Relaxed structures: In0.375Al0.25Ga0.375As0.375Sb0.625/In0.4375Al0.375Ga0.1875As0.75Sb0.25 on GaAs0.375Sb0.625(001)

Each layer is strained to the substrate's lattice, and an alloy is one quasirandom cell.

Bulk In0.375Al0.25Ga0.375As0.375Sb0.625, strained in its (001) plane (4 Al, 6 As, 6 Ga, 6 In and 10 Sb atoms), relaxed in r2SCAN+rVV10:
32
Lattice="8.3962 0 0 0 8.3962 0 0 0 12.5241" pbc="T T T"
Ga 8.294 8.376 0.849
Ga 4.344 8.37 0.88
In 4.209 4.235 1.007
Ga 8.385 4.225 0.956
Sb 2.096 8.303 2.278
As 1.957 4.305 2.4
As 6.351 8.389 2.365
As 6.442 4.193 2.47
Ga 6.421 2.064 3.799
Al 6.431 6.318 3.794
In 1.984 2.161 3.884
Al 1.949 6.229 3.884
Sb 4.205 6.253 5.224
Sb 4.319 2.145 5.344
As 8.371 6.375 5.343
As 8.277 2.023 5.43
Ga 8.371 8.378 6.821
In 8.333 4.222 6.916
In 4.162 8.359 6.987
In 4.291 4.246 7.116
Sb 6.413 8.299 8.54
Sb 1.936 0.003 8.609
As 6.369 4.306 8.642
Sb 2.062 4.182 8.745
In 6.334 2.175 10.125
Al 6.353 6.212 10.132
Ga 2.041 2.048 10.27
Al 2.05 6.334 10.266
Sb 4.257 6.359 11.723
Sb 4.154 2.042 11.823
Sb 8.342 6.266 11.841
Sb 0.026 2.131 11.921

A superlattice of the two layers (14 Al, 30 As, 14 Ga, 20 In and 18 Sb atoms), relaxed in r2SCAN:
96
Lattice="8.3962 0 0 0 8.3962 0 0 0 36.7288" pbc="T T T"
Ga 4.287 8.359 0.813
Ga 8.333 8.369 0.809
In 4.224 4.263 0.931
Ga 8.363 4.252 0.871
As 1.952 4.313 2.314
Sb 2.093 8.307 2.274
As 6.335 8.37 2.282
As 6.44 4.218 2.416
Ga 6.411 2.061 3.73
In 1.981 2.189 3.839
Al 1.942 6.211 3.842
Al 6.422 6.325 3.755
Sb 4.196 6.25 5.195
Sb 4.32 2.151 5.306
As 8.364 6.369 5.309
As 8.267 2.028 5.383
Ga 8.368 8.379 6.788
In 8.33 4.219 6.897
In 4.154 8.362 6.958
In 4.291 4.248 7.095
Sb 6.41 8.296 8.519
Sb 1.931 0 8.594
As 6.366 4.306 8.633
Sb 2.062 4.178 8.74
In 6.33 2.171 10.117
Al 6.353 6.211 10.128
Ga 2.04 2.039 10.272
Al 2.048 6.335 10.267
Sb 4.26 6.368 11.733
Sb 4.156 2.022 11.83
Sb 0.019 2.131 11.926
Sb 8.338 6.256 11.854
Ga 8.276 8.376 13.383
Ga 0 4.215 13.511
In 4.203 4.226 13.524
Ga 4.354 8.367 13.45
Sb 2.072 8.289 14.811
As 6.372 -0.001 14.961
As 6.424 4.182 15.004
As 1.981 4.281 14.959
In 1.991 2.125 16.446
Ga 6.428 2.1 16.412
Al 1.955 6.224 16.429
Al 6.443 6.279 16.355
Sb 4.211 6.295 17.777
As 8.382 6.22 17.906
Sb 4.302 2.076 17.957
As 8.31 2.159 18.044
Al 0.052 4.236 19.408
In 8.367 8.341 19.529
In 4.125 4.255 19.62
In 4.233 8.31 19.674
As 1.933 4.295 21.047
Sb 6.438 4.3 21.103
As 2.065 8.297 21.134
As 6.336 8.288 21.23
In 2.045 2.109 22.574
Ga 2.036 6.294 22.573
In 6.332 2.055 22.714
Al 6.331 6.354 22.715
As 4.163 6.228 23.968
As 0.017 6.329 24.082
As 4.147 2.176 24.164
As 0.042 2.071 24.271
Al 0.084 4.246 25.459
Al 4.104 4.256 25.48
In 4.205 8.345 25.607
Al 0.014 8.351 25.559
As 2.072 4.309 26.898
Sb 6.319 4.207 26.981
As 1.968 8.298 27.002
As 6.455 8.387 27.09
In 2.006 2.121 28.417
Ga 1.987 6.289 28.402
Al 6.453 2.031 28.535
Ga 6.433 6.35 28.512
Sb 4.17 6.343 29.858
Sb 4.27 2.046 30.007
As 0.053 6.218 29.955
As 8.366 2.182 30.093
Al 0.089 4.247 31.479
In 4.088 4.252 31.635
In 0.02 8.348 31.554
In 4.185 8.329 31.778
As 1.953 4.304 33.148
Sb 6.411 4.317 33.105
As 6.364 8.301 33.221
As 2.034 8.313 33.252
In 2.045 2.125 34.689
In 6.33 2.062 34.704
Ga 2.034 6.304 34.678
Al 6.329 6.378 34.717
As 4.205 6.372 36.025
As 8.366 6.303 36.132
As 4.197 2.043 36.218
As 8.381 2.124 36.311
